Relaxed crystal structures

TlCdAsSe3 (Pmn21), relaxed in r2SCAN+rVV10:
{"group": "Pmn2_1", "cell": {"a": 8.559, "b": 8.883, "c": 9.386}, "sites": [["Tl", "2a", 0, 0.0963, 0.99], ["Tl", "2a", 0.5, 0.5846, 0.2458], ["As", "2a", 0.5, 0.0559, 0.1075], ["As", "2a", 0, 0.4929, 0.1872], ["Cd", "4b", 0.2433, 0.2695, 0.465], ["Se", "2a", 0, 0.2454, 0.297], ["Se", "2a", 0.5, 0.2308, 0.3063], ["Se", "4b", 0.2261, 0.0857, 0.6835], ["Se", "4b", 0.2799, 0.557, 0.5352]]}

MgCd2As2 (P42/nmc), relaxed in r2SCAN+rVV10:
{"group": "P4_2/nmc", "origin": 1, "cell": {"a": 8.9, "c": 12.483}, "sites": [["Cd", "8g", 0, 0.213, 0.108], ["Cd", "8g", 0, 0.2864, 0.3744], ["Mg", "8g", 0, 0.2455, 0.634], ["As", "4c", 0, 0, 0.2568], ["As", "4d", 0, 0.5, 0.2296], ["As", "8f", 0.2562, 0.2562, 0]]}

K2CdGeSe4 (Pca21), relaxed in r2SCAN+rVV10:
{"group": "Pca2_1", "cell": {"a": 13.536, "b": 6.73, "c": 20.649}, "sites": [["K", "4a", 0.0509, 0.4986, 0.055], ["K", "4a", 0.9328, 0.9919, 0.9368], ["K", "4a", 0.2531, 0.6066, 0.1684], ["K", "4a", 0.7236, 0.8894, 0.8064], ["Cd", "4a", 0.0006, -0.0024, 0.1852], ["Cd", "4a", 0.7341, 0.4468, 0.928], ["Ge", "4a", 0.9853, 0.4951, 0.8055], ["Ge", "4a", 0.2623, 0.0583, 0.0605], ["Se", "4a", 0.3201, 0.374, 0.026], ["Se", "4a", 0.6692, 0.0986, 0.9788], ["Se", "4a", 0.4049, 0.8695, 0.0834], ["Se", "4a", 0.5665, 0.6327, 0.8976], ["Se", "4a", 0.1814, 0.1257, 0.1588], ["Se", "4a", 0.8195, 0.3846, 0.8159], ["Se", "4a", 0.9899, 0.1591, 0.3023], ["Se", "4a", 0.0409, 0.3783, 0.704]]}

Cs2CdGeSe4 (Pca21), relaxed in r2SCAN+rVV10:
{"group": "Pca2_1", "cell": {"a": 14.019, "b": 6.873, "c": 21.947}, "sites": [["Cs", "4a", 0.0526, 0.5307, 0.055], ["Cs", "4a", 0.9444, 0.9588, 0.9215], ["Cs", "4a", 0.2609, 0.6238, 0.1711], ["Cs", "4a", 0.7343, 0.8889, 0.8004], ["Cd", "4a", 0.0056, 0.015, 0.1727], ["Cd", "4a", 0.7415, 0.4363, 0.9241], ["Ge", "4a", 0.9927, 0.4878, 0.8006], ["Ge", "4a", 0.267, 0.0734, 0.0505], ["Se", "4a", 0.3093, 0.3958, 0.0226], ["Se", "4a", 0.6888, 0.0803, 0.9684], ["Se", "4a", 0.4112, 0.9048, 0.0721], ["Se", "4a", 0.5724, 0.5923, 0.8923], ["Se", "4a", 0.1822, 0.121, 0.1431], ["Se", "4a", 0.8327, 0.3907, 0.8196], ["Se", "4a", 0.9787, 0.1798, 0.2801], ["Se", "4a", 0.0381, 0.3425, 0.7072]]}

Rb2CdGeS4 (Pca21), relaxed in r2SCAN+rVV10:
{"group": "Pca2_1", "cell": {"a": 13.224, "b": 6.548, "c": 20.341}, "sites": [["Rb", "4a", 0.0486, 0.5095, 0.055], ["Rb", "4a", 0.9457, 0.9788, 0.9274], ["Rb", "4a", 0.2584, 0.6065, 0.169], ["Rb", "4a", 0.7292, 0.8963, 0.8038], ["Cd", "4a", 0.0037, 0.0082, 0.1778], ["Cd", "4a", 0.7396, 0.4416, 0.9252], ["Ge", "4a", 0.9904, 0.4913, 0.8021], ["Ge", "4a", 0.2659, 0.0629, 0.0549], ["S", "4a", 0.3126, 0.3747, 0.0231], ["S", "4a", 0.6833, 0.0933, 0.9745], ["S", "4a", 0.4067, 0.8896, 0.0766], ["S", "4a", 0.5701, 0.6048, 0.893], ["S", "4a", 0.1841, 0.1102, 0.149], ["S", "4a", 0.8299, 0.3953, 0.8173], ["S", "4a", 0.9827, 0.1773, 0.2888], ["S", "4a", 0.0388, 0.3565, 0.7069]]}

Cs2CdGeTe4 (Pca21), relaxed in r2SCAN+rVV10:
{"group": "Pca2_1", "cell": {"a": 14.826, "b": 7.299, "c": 23.539}, "sites": [["Cs", "4a", 0.0584, 0.5449, 0.055], ["Cs", "4a", 0.9334, 0.9455, 0.9205], ["Cs", "4a", 0.2628, 0.6473, 0.1683], ["Cs", "4a", 0.7334, 0.8754, 0.8003], ["Cd", "4a", 0.008, 0.0105, 0.1722], ["Cd", "4a", 0.7362, 0.4325, 0.9228], ["Ge", "4a", 0.9895, 0.4888, 0.8005], ["Ge", "4a", 0.2681, 0.0815, 0.0491], ["Te", "4a", 0.3125, 0.4155, 0.0214], ["Te", "4a", 0.6836, 0.0714, 0.965], ["Te", "4a", 0.4195, 0.9103, 0.0695], ["Te", "4a", 0.5674, 0.6015, 0.895], ["Te", "4a", 0.1821, 0.1416, 0.1443], ["Te", "4a", 0.8243, 0.3807, 0.8172], ["Te", "4a", 0.9794, 0.1677, 0.2803], ["Te", "4a", 0.0413, 0.3464, 0.7046]]}

Cs4Cd2GeSiTe8 (Pca21), relaxed in r2SCAN+rVV10:
{"group": "Pca2_1", "cell": {"a": 14.787, "b": 7.296, "c": 23.419}, "sites": [["Cs", "4a", 0.0579, 0.5446, 0.055], ["Cs", "4a", 0.9336, 0.9517, 0.9208], ["Cs", "4a", 0.2632, 0.6461, 0.1679], ["Cs", "4a", 0.7335, 0.8779, 0.8008], ["Cd", "4a", 0.0081, 0.0097, 0.1751], ["Cd", "4a", 0.7367, 0.4336, 0.9212], ["Si", "4a", 0.9903, 0.4881, 0.8004], ["Ge", "4a", 0.2685, 0.08, 0.0492], ["Te", "4a", 0.3119, 0.414, 0.0207], ["Te", "4a", 0.6838, 0.0738, 0.9648], ["Te", "4a", 0.421, 0.9127, 0.0709], ["Te", "4a", 0.566, 0.5971, 0.8929], ["Te", "4a", 0.1818, 0.1417, 0.1447], ["Te", "4a", 0.8289, 0.3845, 0.8159], ["Te", "4a", 0.9776, 0.1778, 0.2821], ["Te", "4a", 0.0399, 0.3492, 0.7067]]}

Cs4Cd2GeSiTe8 (P-42m), relaxed in r2SCAN+rVV10:
{"group": "P-42m", "cell": {"a": 9.047, "c": 7.357}, "sites": [["Cs", "2e", 0.5, 0, 0], ["Cs", "2f", 0.5, 0, 0.5], ["Cd", "1a", 0, 0, 0], ["Cd", "1b", 0.5, 0.5, 0.5], ["Ge", "1c", 0, 0, 0.5], ["Si", "1d", 0.5, 0.5, 0], ["Te", "4n", 0.1588, 0.1588, 0.2752], ["Te", "4n", 0.6551, 0.6551, 0.7825]]}

Cs4Cd2GeSiTe8 (Cc), relaxed in r2SCAN+rVV10:
{"group": "Cc", "cell": {"a": 12.348, "b": 11.99, "c": 17.978, "beta": 101.13}, "sites": [["Cs", "4a", 0.463, 0.1804, 0.108], ["Cs", "4a", 0.5269, 0.1808, 0.4187], ["Cs", "4a", 0.2144, 0.0561, 0.6244], ["Cs", "4a", 0.776, 0.0553, 0.9004], ["Cd", "4a", 0.0974, 0.3171, 0.1881], ["Cd", "4a", 0.8924, 0.3157, 0.337], ["Ge", "4a", 0.1353, 0.0617, 0.3506], ["Si", "4a", 0.8541, 0.0618, 0.1727], ["Te", "4a", 0.9911, 0.9341, 0.2597], ["Te", "4a", -0.0052, 0.471, 0.2629], ["Te", "4a", 0.2358, 0.4191, 0.0919], ["Te", "4a", 0.7554, 0.4141, 0.4339], ["Te", "4a", 0.2546, 0.1781, 0.2782], ["Te", "4a", 0.7395, 0.1742, 0.2442], ["Te", "4a", 0.0355, 0.1731, 0.4396], ["Te", "4a", 0.9527, 0.1711, 0.0874]]}
